Relaxed structures from a DFT study of these cases:
- a Ga vacancy with added 3 H near the interface of amorphous Al2O3 on amorphous InGaZnO4
- a Ga vacancy near the interface of amorphous Al2O3 on amorphous InGaZnO4

They can include metastable forms and reference structures, such as a clean host or a free molecule. Learned potentials proposed many of the starting structures, and made any amorphous part.

A periodic cell (Al52Ga19In20O158Zn20, net moment 1 μB), relaxed in r2SCAN:
269
Lattice="11 0 0 0 11 0 0 0 25.6374" pbc="T T T"
O 7.579 9.49 0.239
Ga 8.294 3.752 0.326
O 0.287 9.936 0.265
In 2.573 3.953 0.507
Zn 6.937 0.259 0.66
Zn 3.557 0.544 0.681
O 5.721 7.196 0.67
Ga 5.702 5.309 1.078
O 8.984 5.319 1.108
In 3.589 7.516 1.068
O 1.402 7.731 1.137
In 9.421 9.1 1.061
O 5.87 3.229 1.183
In 10.96 6.15 1.164
O 3.848 5.39 1.322
O 3.113 2.204 1.646
O 9.082 2.646 1.608
O 3.377 9.816 1.594
Zn 10.982 2.902 1.651
O 0.433 0.987 1.765
Zn 1.502 9.654 1.838
O 0.946 4.469 2.177
O 5.863 0.283 2.353
O 9.679 7.538 2.525
O 8.845 10.59 2.494
Ga 5.832 2.11 2.575
O 6.415 5.538 2.862
Zn 8.477 5.804 2.968
Ga 10.419 0.291 3.119
O 4.336 7.693 3.071
Ga 2.875 2 3.436
Zn 8.893 2.841 3.514
O 0.455 9.719 3.499
In 4.324 9.869 3.481
O 1.102 6.695 3.695
O 7.185 2.091 3.842
O 4.627 2.667 3.897
Ga 10.791 7.965 3.941
Zn 5.016 4.676 3.961
Ga 1.363 4.852 3.969
In 7.439 10.908 4.143
O 2.955 0.343 4.177
O 9.417 4.518 4.242
O 1.659 2.987 4.344
Zn 2.926 7.091 4.25
In 6.072 7.307 4.273
O 6.087 9.369 4.437
O 10.137 1.444 4.521
O 3.237 5.159 4.562
O 7.975 6.85 4.953
Zn 1.653 10.142 5.043
O 3.013 8.801 5.111
Ga 5.772 2.402 5.486
O 6.207 4.22 5.531
O 8.834 10.064 5.498
Zn 0.161 2.912 5.64
O 10.706 8.097 5.736
O 6.621 0.863 5.935
O 0.892 4.883 5.901
In 8.341 4.952 5.942
O 5.076 6.782 6.084
In 2.835 4.028 6.374
In 8.736 8.204 6.54
In 9.859 0.492 6.572
O 4.207 2.334 6.596
Zn 0.343 6.527 6.713
O 0.91 10.694 6.74
In 3.905 8.248 6.922
O 9.786 2.595 7.042
Zn 2.802 0.887 7.077
O 1.568 2.49 7.138
Zn 5.708 5.319 7.281
O 9.456 6.257 7.331
O 4.163 10.343 7.307
O 1.774 7.678 7.599
O 7.048 8.745 7.642
In 6.418 10.777 7.646
O 7.511 4.355 7.771
Ga 0.857 9.296 7.968
O 4.022 4.503 8.069
O 8.487 0.342 8.196
In 8.136 2.482 8.507
Ga 4.464 2.653 8.543
O 6.123 1.825 8.634
O 10.169 8.962 8.642
In 0.3 2.966 8.752
Zn 8.654 5.446 8.963
O 4.217 8.232 9.039
O 3.383 1.118 9.103
O 0.047 0.953 9.244
O 5.959 6.045 9.152
Ga 3.928 10.145 9.219
O 2.013 9.698 9.445
Zn 2.191 7.519 9.543
In 6.371 8.062 9.475
O 9.521 3.758 9.662
O 5.765 10.298 9.718
Zn 1.691 0.541 10.086
O 1.728 3.732 10.051
Ga 4.591 5.266 10.07
O 8.326 6.965 10.143
In 9.485 10.913 10.106
Ga 9.991 7.823 10.179
O 4.612 3.419 10.337
O 0.452 6.755 10.318
Zn 6.157 1.153 10.524
O 8.11 1.494 10.566
O 3.106 6.287 10.697
Ga 3.059 2.918 11.211
O 9.696 9.226 11.342
In 1.195 5.156 11.547
O 2.326 1.328 11.697
In 9.116 2.888 11.694
O 6.497 8.694 11.717
O 5.383 5.978 11.839
Zn 7.363 6.134 11.768
Ga 4.116 7.33 11.94
O 3.757 9.235 11.866
O 10.472 0.561 12.136
O 5.208 1.222 12.131
O 0.003 3.321 12.35
O 8.248 4.634 12.432
O 2.847 4.128 12.568
O 7.228 8.016 12.593
Zn 5.261 10.274 12.567
Ga 0.952 1.418 12.881
Ga 10.584 9.836 12.921
O 0.722 8.339 13.239
Ga 2.486 9.115 13.314
Zn 4.407 4.691 13.476
O 0.435 5.537 13.476
O 3.262 7.32 13.51
O 8.011 2.138 13.607
Ga 6.084 1.744 13.687
O 5.971 3.646 13.831
O 1.447 10.712 13.79
Al 7.722 4.078 14.043
O 6.311 10.766 14.05
Al 10.977 3.941 14.133
Al 0.622 6.98 14.416
O 9.572 10.125 14.44
O 0.576 2.228 14.455
O 9.347 3.815 14.911
In 9.293 1.164 14.997
O 7.375 5.602 15.011
O 3.097 9.255 15.104
O 4.068 5.606 15.276
O 10.097 7.259 15.268
Al 3.66 7.49 15.355
O 5.377 1.605 15.518
O 5.54 7.569 15.495
O 1.895 6.749 15.591
Al 1.864 10.417 15.617
Al 6.159 0.036 15.762
O 2.98 3.365 15.806
Al 9.773 8.98 15.777
O 0.627 4.251 15.927
Al 5.75 5.813 15.883
Al 2.39 5.052 16.023
Al 8.596 6.521 15.978
Al 1.329 2.504 16.129
O 7.835 0.347 16.331
O 2.143 0.971 16.303
O 8.206 8.286 16.318
O 0.372 9.637 16.34
Al 4.542 2.838 16.467
O 10.456 1.93 16.655
Al 9.736 3.641 16.739
O 5.67 4.202 16.813
O 5.468 9.811 16.808
Al 6.502 8.282 16.863
O 8.951 5.239 17.18
O 8.014 2.904 17.271
O 3.78 7.669 17.326
O 6.732 6.39 17.415
Al 7.235 4.46 17.63
O 2.649 10.169 17.711
O 2.399 5.237 17.804
Al 4.115 9.306 17.833
Al 7.843 1.25 17.858
O 4.193 1.997 17.975
O 1.492 2.621 18.062
Al 0.877 9.606 18.085
Al 2.561 1.053 18.16
Al 2.615 6.88 18.376
O 10.296 3.598 18.538
O 1.284 7.976 18.586
O 6.412 0.598 18.661
Al 10.827 1.843 18.663
Al 1.122 4.332 18.717
O 6.715 8.557 18.674
O 10.161 9.159 18.7
O 0.808 0.25 18.831
O 9.248 0.919 18.862
O 0.11 5.791 19.03
Al 7.191 6.872 19.154
Al 9.426 5.097 19.291
O 7.483 4.75 19.367
O 8.914 6.876 19.414
Al 10.645 7.503 19.363
Al 5.039 1.553 19.498
O 4.508 9.359 19.628
Al 9.431 10.383 19.713
Al 6.33 10.007 19.774
O 3.262 0.895 19.917
O 3.407 6.743 19.957
O 5.918 6.414 20.322
O 1.906 4.243 20.372
O 0.432 1.966 20.459
O 5.948 2.828 20.474
O 7.929 10.217 20.524
Al 0.946 0.242 20.73
Al 4.806 7.782 20.724
Al 6.153 4.655 20.784
O 5.509 0.373 20.89
O 2.013 9.777 20.875
O 9.754 4.718 21.003
Al 3.712 10.474 20.961
Al 2.939 5.495 21.099
O 0.059 7.521 21.092
O 10.391 10.468 21.142
Al 1.308 3.008 21.508
O 6.169 8.781 21.457
O 4.379 4.613 21.668
Al 6.572 1.669 21.821
Al 1.633 8.202 21.806
Al 0.041 5.801 21.853
O 3.593 8.266 22.01
Al 7.558 9.62 22.14
O 1.809 6.307 22.182
O 8.24 2.355 22.266
O 7.17 4.883 22.313
Al 8.839 4.2 22.423
O 2.709 2.475 22.521
O 0.991 0.527 22.552
O 0.465 4.002 22.663
O 3.844 10.929 22.78
Al 4.15 3.398 22.935
Al 10.592 10.284 22.902
O 6.963 0.113 23.01
O 9.036 9.098 23.004
O 5.604 2.41 23.144
O 9.784 5.943 23.148
Al 2.467 0.877 23.325
O 0.76 8.911 23.308
O 5.014 6.461 23.637
Al 4.143 7.935 23.633
Al 6.569 5.781 23.724
Al 5.334 10.842 23.746
Al 9.275 7.485 23.774
Al 8.697 1.733 23.879
O 9.991 0.548 24.221
O 9.311 3.543 24.216
O 7.576 7.181 24.204
Al 0.096 3.96 24.345
O 5.362 9.139 24.262
O 4.066 3.497 24.705
O 2.829 8.075 24.77
O 2.147 0.555 24.986
Al 5.712 2.655 25.03
Al 1.047 8.422 25.028
O 6.699 4.62 25.105
O 5.194 0.821 25.237
O 7.498 1.959 25.187
O 1.005 5.17 25.224
O 10.269 7.689 25.241
Al 6.561 8.237 25.212
O 0.585 2.599 25.361
Al 0.446 0.767 25.527

A periodic cell (Al52Ga19In20O158Zn20, net moment 1 μB), relaxed in r2SCAN:
269
Lattice="11 0 0 0 11 0 0 0 25.6374" pbc="T T T"
O 7.579 9.497 0.243
Ga 8.293 3.76 0.325
O 0.286 9.944 0.264
In 2.573 3.96 0.512
Zn 6.93 0.267 0.646
Zn 3.555 0.55 0.676
O 5.722 7.202 0.671
Ga 5.704 5.317 1.089
O 8.989 5.326 1.104
In 3.592 7.522 1.066
O 1.403 7.737 1.136
In 9.423 9.105 1.065
O 5.874 3.235 1.189
In 10.966 6.153 1.162
O 3.849 5.399 1.327
O 3.123 2.208 1.645
O 9.081 2.65 1.603
Zn 10.981 2.907 1.648
O 3.391 9.812 1.583
O 0.439 0.993 1.763
Zn 1.514 9.665 1.826
O 0.958 4.466 2.176
O 5.875 0.285 2.348
O 9.698 7.54 2.527
O 8.867 10.585 2.509
Ga 5.855 2.11 2.579
O 6.427 5.543 2.872
Zn 8.489 5.81 2.965
Ga 10.441 0.292 3.127
O 4.362 7.694 3.075
Ga 2.901 1.996 3.435
Zn 8.912 2.834 3.515
O 0.483 9.722 3.496
In 4.357 9.868 3.463
O 1.125 6.688 3.694
O 7.204 2.08 3.848
O 4.65 2.664 3.906
Ga 10.821 7.968 3.933
Zn 5.045 4.673 3.98
Ga 1.393 4.843 3.966
O 2.987 0.336 4.163
O 9.43 4.517 4.227
Zn 2.942 7.096 4.24
In 7.468 10.903 4.158
O 1.691 2.981 4.349
In 6.091 7.309 4.302
O 6.109 9.372 4.439
O 10.16 1.447 4.526
O 3.268 5.166 4.574
O 8.005 6.86 4.957
Zn 1.689 10.141 5.033
O 3.049 8.798 5.119
Ga 5.793 2.39 5.496
O 6.231 4.207 5.548
O 8.874 10.059 5.504
Zn 0.193 2.9 5.655
O 10.765 8.107 5.731
O 0.922 4.863 5.891
In 8.355 4.951 5.923
O 6.652 0.86 5.953
O 5.141 6.772 6.142
In 2.865 4.022 6.38
In 9.888 0.485 6.586
O 4.226 2.325 6.614
In 8.801 8.203 6.556
Zn 0.401 6.517 6.683
O 0.949 10.693 6.734
In 3.929 8.236 6.929
Zn 2.823 0.865 7.108
O 9.819 2.576 7.061
O 1.601 2.482 7.154
Zn 5.76 5.299 7.339
O 9.521 6.23 7.28
O 4.202 10.325 7.341
O 1.826 7.647 7.588
O 7.083 8.75 7.619
In 6.428 10.779 7.669
O 7.559 4.369 7.778
Ga 0.879 9.26 7.922
O 4.052 4.513 8.082
O 8.504 0.334 8.211
In 8.143 2.478 8.508
O 6.13 1.811 8.646
Ga 4.471 2.64 8.558
O 10.19 8.901 8.572
In 0.347 2.926 8.784
Zn 8.83 5.403 8.92
O 3.404 1.087 9.133
O 4.276 8.202 9.052
O 0.072 0.914 9.264
O 6.018 5.978 9.287
Ga 3.957 10.109 9.259
In 6.416 8.031 9.416
O 2.03 9.655 9.403
Zn 2.202 7.521 9.555
O 9.559 3.709 9.669
O 5.796 10.273 9.771
Zn 1.715 0.47 10.101
O 1.773 3.712 10.071
Ga 4.54 5.246 10.1
O 8.418 6.911 10.073
In 9.47 10.941 10.127
Ga 10.042 7.821 10.158
O 4.609 3.399 10.335
O 0.482 6.726 10.299
Zn 6.139 1.139 10.557
O 8.075 1.503 10.57
O 3.128 6.337 10.734
Ga 3.1 2.859 11.257
O 9.795 9.25 11.299
Zn 7.24 5.936 11.424
In 1.236 5.15 11.555
O 6.908 8.302 11.601
O 2.277 1.302 11.713
In 9.099 2.867 11.72
O 3.58 9.368 11.813
O 5.337 5.861 11.88
Ga 4.21 7.392 11.965
O 5.113 1.331 12.132
O 10.358 0.628 12.172
O 10.992 3.334 12.347
O 8.204 4.641 12.378
O 5.882 8.442 12.437
O 2.845 4.093 12.585
Zn 4.989 10.415 12.644
Ga 0.879 1.477 12.855
Ga 10.567 9.877 12.939
O 0.663 8.334 13.25
Ga 2.403 9.111 13.288
Zn 4.407 4.746 13.45
O 0.433 5.545 13.47
O 3.273 7.378 13.489
O 7.978 2.161 13.603
Ga 6.043 1.808 13.698
O 1.33 10.721 13.769
O 5.955 3.686 13.858
Al 7.699 4.137 14.019
O 6.206 10.842 14.023
Al 10.959 3.964 14.135
Al 0.575 6.984 14.423
O 9.514 10.13 14.437
O 0.559 2.258 14.456
O 9.32 3.855 14.888
In 9.254 1.179 14.987
O 7.347 5.635 15.012
O 3.044 9.3 15.074
O 4.041 5.636 15.265
O 10.062 7.268 15.287
Al 3.632 7.528 15.338
O 5.338 1.652 15.534
O 5.51 7.6 15.498
O 1.872 6.777 15.572
Al 1.799 10.448 15.582
Al 6.104 0.076 15.755
O 2.948 3.392 15.815
Al 9.74 8.995 15.777
O 0.595 4.277 15.931
Al 5.72 5.841 15.878
Al 2.367 5.081 16.014
Al 8.553 6.546 15.996
Al 1.304 2.526 16.127
O 7.786 0.371 16.313
O 2.109 0.985 16.293
O 8.173 8.317 16.318
O 0.335 9.661 16.337
Al 4.507 2.878 16.483
O 10.419 1.95 16.64
Al 9.708 3.663 16.727
O 5.633 4.241 16.829
O 5.432 9.841 16.8
Al 6.471 8.316 16.861
O 8.924 5.255 17.182
O 7.982 2.925 17.259
O 3.746 7.702 17.315
O 6.72 6.42 17.408
Al 7.208 4.481 17.628
O 2.622 10.196 17.729
Al 7.81 1.27 17.846
O 2.372 5.263 17.796
Al 4.086 9.334 17.835
O 4.159 2.024 17.984
O 1.461 2.637 18.056
Al 0.853 9.627 18.081
Al 2.532 1.069 18.158
Al 2.592 6.904 18.37
O 10.269 3.615 18.531
O 1.257 7.995 18.578
O 6.383 0.62 18.658
Al 10.797 1.864 18.661
Al 1.098 4.352 18.708
O 6.687 8.583 18.671
O 10.137 9.178 18.699
O 0.774 0.27 18.829
O 9.217 0.938 18.851
O 0.086 5.809 19.029
Al 7.169 6.898 19.149
Al 9.401 5.114 19.286
O 7.46 4.768 19.364
O 8.891 6.896 19.411
Al 10.623 7.522 19.36
Al 5.013 1.575 19.501
O 4.486 9.38 19.629
Al 9.412 10.407 19.71
Al 6.308 10.032 19.774
O 3.231 0.915 19.925
O 3.389 6.763 19.948
O 5.9 6.434 20.319
O 1.892 4.258 20.361
O 0.409 1.986 20.457
O 5.93 2.846 20.474
O 7.91 10.238 20.52
Al 0.929 0.262 20.727
Al 4.788 7.802 20.719
Al 6.138 4.674 20.782
O 5.488 0.394 20.889
O 1.993 9.79 20.872
O 9.735 4.735 20.998
Al 3.69 10.491 20.959
Al 2.924 5.511 21.089
O 0.04 7.538 21.089
O 10.371 10.49 21.14
Al 1.297 3.025 21.501
O 6.152 8.8 21.455
O 4.362 4.632 21.666
Al 6.559 1.686 21.819
Al 0.024 5.816 21.845
Al 1.616 8.215 21.802
O 3.578 8.278 22.009
Al 7.546 9.635 22.136
O 1.792 6.322 22.172
O 8.228 2.369 22.264
O 7.156 4.898 22.312
Al 8.827 4.215 22.421
O 0.98 0.542 22.549
O 2.697 2.493 22.521
O 0.452 4.017 22.656
O 3.83 10.941 22.779
Al 4.139 3.417 22.935
Al 10.58 10.297 22.899
O 6.95 0.126 23.005
O 9.023 9.11 23
O 5.594 2.429 23.143
O 9.772 5.956 23.144
Al 2.456 0.894 23.323
O 0.748 8.924 23.306
O 5.005 6.472 23.64
Al 4.135 7.946 23.63
Al 6.56 5.792 23.727
Al 5.322 10.852 23.741
Al 9.267 7.498 23.773
Al 8.692 1.746 23.875
O 9.982 0.558 24.22
O 9.305 3.555 24.213
O 7.569 7.192 24.205
Al 0.092 3.969 24.341
O 5.355 9.15 24.263
O 4.061 3.51 24.707
O 2.823 8.083 24.768
O 2.142 0.565 24.984
Al 5.708 2.669 25.029
Al 1.041 8.43 25.024
O 6.693 4.63 25.108
O 5.19 0.833 25.231
O 7.492 1.969 25.183
O 1.005 5.174 25.221
O 10.265 7.697 25.239
Al 6.556 8.249 25.213
O 0.578 2.607 25.357
Al 0.44 0.774 25.525

A periodic cell (Al52Ga19In20O158Zn20, net moment 1 μB), relaxed in r2SCAN:
269
Lattice="11 0 0 0 11 0 0 0 25.6374" pbc="T T T"
O 7.569 9.497 0.238
Ga 8.302 3.752 0.31
O 0.283 9.946 0.256
In 2.573 3.965 0.493
Zn 6.925 0.265 0.658
Zn 3.543 0.558 0.677
O 5.732 7.21 0.708
In 9.414 9.111 1.046
Ga 5.699 5.316 1.069
O 8.985 5.319 1.105
In 3.592 7.525 1.059
O 1.403 7.739 1.141
O 5.847 3.238 1.183
In 10.957 6.158 1.153
O 3.845 5.399 1.329
O 3.099 2.215 1.649
O 9.082 2.652 1.607
Zn 10.983 2.914 1.638
O 3.363 9.837 1.604
O 0.429 0.995 1.757
Zn 1.487 9.663 1.832
O 0.938 4.483 2.18
O 5.854 0.292 2.366
O 9.662 7.549 2.517
O 8.828 10.6 2.488
Ga 5.809 2.122 2.573
O 6.401 5.541 2.863
Zn 8.464 5.813 2.952
Ga 10.401 0.308 3.102
O 4.307 7.708 3.076
Ga 2.85 2.009 3.436
Zn 8.876 2.855 3.503
O 0.436 9.734 3.496
In 4.297 9.884 3.491
O 1.076 6.706 3.712
O 7.163 2.112 3.843
O 4.603 2.674 3.902
Zn 4.984 4.685 3.936
Ga 10.768 7.983 3.931
Ga 1.345 4.864 3.972
In 7.407 10.925 4.127
O 2.936 0.363 4.205
O 9.403 4.527 4.245
Zn 2.897 7.105 4.248
In 6.039 7.315 4.259
O 1.644 3.002 4.353
O 10.122 1.453 4.516
O 6.058 9.382 4.456
O 3.219 5.173 4.573
O 7.942 6.855 4.935
Zn 1.62 10.155 5.046
O 2.979 8.813 5.117
Ga 5.754 2.424 5.485
O 6.173 4.245 5.522
O 8.79 10.079 5.489
Zn 0.141 2.93 5.634
O 10.662 8.116 5.729
O 0.879 4.9 5.917
In 8.306 4.957 5.927
O 6.622 0.9 5.951
O 5.054 6.8 6.09
In 2.824 4.037 6.383
In 9.826 0.508 6.548
In 8.681 8.209 6.495
O 4.207 2.354 6.625
Zn 0.306 6.55 6.698
O 0.875 10.712 6.745
In 3.875 8.262 6.92
O 9.766 2.611 7.037
Zn 2.788 0.906 7.068
O 1.555 2.505 7.138
Zn 5.68 5.328 7.273
O 9.413 6.28 7.321
O 4.15 10.357 7.301
O 1.725 7.713 7.606
O 7.03 8.755 7.645
In 6.402 10.782 7.637
O 7.473 4.348 7.755
Ga 0.833 9.339 7.995
O 4.006 4.501 8.106
O 8.47 0.361 8.191
In 8.105 2.483 8.505
Ga 4.447 2.64 8.588
O 6.103 1.816 8.711
In 0.263 2.99 8.731
O 10.156 9.03 8.709
Zn 8.6 5.462 8.938
O 4.185 8.246 9.038
O 3.356 1.114 9.099
O 5.932 6.05 9.15
Ga 3.905 10.162 9.209
O 0.049 0.987 9.252
Zn 2.139 7.535 9.536
In 6.337 8.071 9.475
O 1.997 9.722 9.474
O 9.473 3.78 9.64
O 5.75 10.277 9.711
O 1.637 3.826 10.043
Ga 4.532 5.27 10.028
Zn 1.675 0.571 10.13
O 8.272 6.969 10.128
In 9.502 10.911 10.085
Ga 9.917 7.848 10.196
O 4.539 3.421 10.391
O 0.401 6.823 10.361
Zn 6.193 1.046 10.567
O 8.132 1.483 10.594
O 3.054 6.293 10.659
Ga 2.917 3.039 11.206
O 9.531 9.224 11.368
In 1.088 5.229 11.593
O 2.374 1.385 11.712
In 9.105 2.944 11.663
Zn 7.294 6.121 11.736
O 5.327 6.008 11.815
O 6.518 8.7 11.764
Ga 4.038 7.329 11.92
O 3.778 9.217 11.964
O 10.619 0.463 12.098
O 5.391 1.002 12.278
O 10.963 3.377 12.339
O 8.254 4.681 12.423
O 2.752 4.21 12.597
O 7.221 7.972 12.623
Zn 5.333 10.135 12.8
Ga 10.463 9.787 12.909
Ga 1.063 1.271 12.967
O 0.622 8.358 13.32
Ga 2.433 9.064 13.339
Zn 4.31 4.868 13.467
O 0.305 5.574 13.522
O 3.114 7.196 13.46
Ga 6.029 2.038 13.603
O 7.924 2.164 13.593
O 5.944 3.851 13.751
O 1.598 10.702 13.868
Al 7.743 4.18 14.05
Al 10.964 3.925 14.117
O 0.567 2.206 14.43
O 6.323 10.178 14.437
Al 0.512 6.981 14.509
O 9.568 10.201 14.465
O 9.335 3.736 14.9
In 9.289 1.261 14.999
O 7.391 5.644 15.03
O 3.115 9.149 15.092
O 5.444 7.49 15.189
O 5.327 1.676 15.329
O 4.032 5.574 15.348
Al 3.566 7.4 15.333
O 10.053 7.281 15.452
O 1.837 6.708 15.612
Al 6.431 8.821 15.606
Al 1.964 10.353 15.698
O 2.947 3.346 15.776
Al 9.762 9.03 15.801
Al 6.12 0.236 15.883
O 0.602 4.216 15.921
Al 5.75 5.839 15.929
Al 2.34 5.017 16.045
Al 1.319 2.461 16.132
O 8.07 8.409 16.112
Al 8.461 6.591 16.158
O 7.816 0.471 16.319
O 2.177 0.949 16.307
O 0.4 9.633 16.342
Al 4.516 2.878 16.432
O 10.49 1.918 16.66
O 5.446 9.869 16.74
Al 9.778 3.651 16.752
O 5.689 4.18 16.794
O 9.008 5.222 17.196
O 8.056 2.917 17.252
O 3.829 7.59 17.278
O 6.835 6.324 17.372
Al 7.259 4.458 17.65
O 2.728 10.084 17.653
O 2.387 5.209 17.814
Al 4.249 9.206 17.836
Al 7.899 1.293 17.892
O 4.244 1.95 17.895
Al 2.6 1.009 18.139
O 1.529 2.599 18.058
Al 0.914 9.571 18.084
Al 2.65 6.855 18.366
O 6.438 0.661 18.643
O 10.334 3.571 18.551
O 1.302 7.939 18.576
Al 10.875 1.818 18.658
Al 1.128 4.305 18.749
O 10.172 9.146 18.679
O 0.879 0.221 18.811
O 6.777 8.726 18.761
O 9.3 0.884 18.855
Al 7.184 7.088 19.012
O 0.119 5.762 19.083
Al 9.403 5.076 19.286
O 8.903 6.866 19.323
Al 10.647 7.477 19.346
O 7.54 4.597 19.388
Al 5.05 1.576 19.48
O 4.522 9.352 19.648
Al 9.416 10.343 19.721
Al 6.369 10.069 19.791
O 3.309 0.89 19.875
O 3.449 6.733 19.939
O 5.992 6.44 20.225
O 0.468 1.944 20.447
O 1.95 4.218 20.376
O 5.906 2.846 20.485
O 7.939 10.325 20.607
Al 0.961 0.221 20.721
Al 6.219 4.688 20.731
Al 4.868 7.787 20.719
O 5.527 0.389 20.885
O 2.04 9.775 20.87
Al 3.737 10.471 20.943
O 9.747 4.73 21.008
Al 2.96 5.502 21.089
O 0.044 7.537 21.081
O 10.421 10.431 21.122
Al 1.328 2.995 21.508
O 6.174 8.784 21.556
O 4.406 4.663 21.684
Al 6.565 1.69 21.815
Al 0.034 5.808 21.827
Al 1.641 8.195 21.791
O 3.604 8.232 22
O 1.8 6.306 22.149
Al 7.561 9.643 22.182
O 8.233 2.364 22.257
O 7.178 4.904 22.308
Al 8.835 4.197 22.417
O 1 0.522 22.544
O 2.736 2.469 22.511
O 0.471 3.988 22.651
O 3.858 10.925 22.77
Al 4.166 3.42 22.919
Al 10.602 10.278 22.891
O 9.05 9.107 23.02
O 6.973 0.141 23.055
O 5.61 2.423 23.151
O 9.809 5.945 23.157
Al 2.479 0.875 23.313
O 0.77 8.908 23.3
Al 4.15 7.949 23.63
Al 6.579 5.787 23.723
O 5.03 6.482 23.7
Al 9.285 7.485 23.773
Al 5.335 10.848 23.757
Al 8.669 1.714 23.866
O 9.99 0.554 24.206
O 9.305 3.543 24.209
O 7.59 7.183 24.219
Al 0.09 3.971 24.329
O 5.346 9.155 24.298
O 4.065 3.515 24.696
O 2.831 8.081 24.77
O 2.145 0.564 24.975
Al 5.706 2.667 25.028
Al 1.05 8.428 25.022
O 6.701 4.624 25.107
O 5.185 0.836 25.245
O 7.494 1.969 25.196
O 1.003 5.174 25.219
O 10.275 7.694 25.244
Al 6.554 8.233 25.215
O 0.581 2.611 25.355
Al 0.44 0.778 25.509
